Relaxed structures: CsMgP

In CsMgP, every Mg atom was replaced by Be, Sr or Ba. Each began in the structure of CsMgP, and the atoms and the lattice relaxed within its symmetry.

CsMgP (P4/nmm), relaxed in r2SCAN (VASP):
{"group": "P4/nmm", "origin": 2, "cell": {"a": 4.513, "c": 8.62}, "sites": [["Cs", "2c", 0.25, 0.25, 0.6473], ["Mg", "2a", 0.25, 0.75, 0], ["P", "2c", 0.25, 0.25, 0.1585]]}

CsMgP (P4/nmm), relaxed in SCAN (GPAW):
{"group": "P4/nmm", "origin": 2, "cell": {"a": 4.51, "c": 8.543}, "sites": [["Cs", "2c", 0.25, 0.25, 0.6451], ["Mg", "2a", 0.25, 0.75, 0], ["P", "2c", 0.25, 0.25, 0.1604]]}

CsMgP (P4/nmm), relaxed in SCAN+rVV10 (VASP):
{"group": "P4/nmm", "origin": 2, "cell": {"a": 4.493, "c": 8.47}, "sites": [["Cs", "2c", 0.25, 0.25, 0.643], ["Mg", "2a", 0.25, 0.75, 0], ["P", "2c", 0.25, 0.25, 0.1611]]}

CsMgP (P4/nmm), relaxed in LDA (SIESTA):
{"group": "P4/nmm", "origin": 2, "cell": {"a": 4.448, "c": 8.225}, "sites": [["Cs", "2c", 0.25, 0.25, 0.6417], ["Mg", "2a", 0.25, 0.75, 0], ["P", "2c", 0.25, 0.25, 0.1708]]}

CsBeP (P4/nmm), relaxed in PBEsol (VASP):
{"group": "P4/nmm", "origin": 2, "cell": {"a": 3.876, "c": 9.588}, "sites": [["Be", "2a", 0.25, 0.75, 0], ["Cs", "2c", 0.25, 0.25, 0.6835], ["P", "2c", 0.25, 0.25, 0.1241]]}

CsBeP (P4/nmm), relaxed in SCAN+rVV10 (VASP):
{"group": "P4/nmm", "origin": 2, "cell": {"a": 3.906, "c": 9.182}, "sites": [["Be", "2a", 0.25, 0.75, 0], ["Cs", "2c", 0.25, 0.25, 0.6658], ["P", "2c", 0.25, 0.25, 0.1293]]}

CsSrP (P4/nmm), relaxed in SCAN (GPAW):
{"group": "P4/nmm", "origin": 2, "cell": {"a": 5.365, "c": 8.103}, "sites": [["Cs", "2c", 0.25, 0.25, 0.6178], ["P", "2c", 0.25, 0.25, 0.1806], ["Sr", "2a", 0.25, 0.75, 0]]}

CsSrP (P4/nmm), relaxed in SCAN+rVV10 (VASP):
{"group": "P4/nmm", "origin": 2, "cell": {"a": 5.339, "c": 8.073}, "sites": [["Cs", "2c", 0.25, 0.25, 0.6193], ["P", "2c", 0.25, 0.25, 0.1823], ["Sr", "2a", 0.25, 0.75, 0]]}

CsSrP (P4/nmm), relaxed in LDA (SIESTA):
{"group": "P4/nmm", "origin": 2, "cell": {"a": 5.222, "c": 7.897}, "sites": [["Cs", "2c", 0.25, 0.25, 0.6207], ["P", "2c", 0.25, 0.25, 0.1887], ["Sr", "2a", 0.25, 0.75, 0]]}

CsBaP (P4/nmm), unstable to distortion according to a learned potential, relaxed in r2SCAN (VASP):
{"group": "P4/nmm", "origin": 2, "cell": {"a": 5.617, "c": 8.186}, "sites": [["Ba", "2a", 0.25, 0.75, 0], ["Cs", "2c", 0.25, 0.25, 0.6156], ["P", "2c", 0.25, 0.25, 0.1908]]}

CsBaP (P4/nmm), unstable to distortion according to a learned potential, relaxed in PBEsol (VASP):
{"group": "P4/nmm", "origin": 2, "cell": {"a": 5.493, "c": 8.076}, "sites": [["Ba", "2a", 0.25, 0.75, 0], ["Cs", "2c", 0.25, 0.25, 0.6166], ["P", "2c", 0.25, 0.25, 0.1957]]}

CsBaP (P4/nmm), unstable to distortion according to a learned potential, relaxed in SCAN+rVV10 (VASP):
{"group": "P4/nmm", "origin": 2, "cell": {"a": 5.571, "c": 8.119}, "sites": [["Ba", "2a", 0.25, 0.75, 0], ["Cs", "2c", 0.25, 0.25, 0.6188], ["P", "2c", 0.25, 0.25, 0.1932]]}
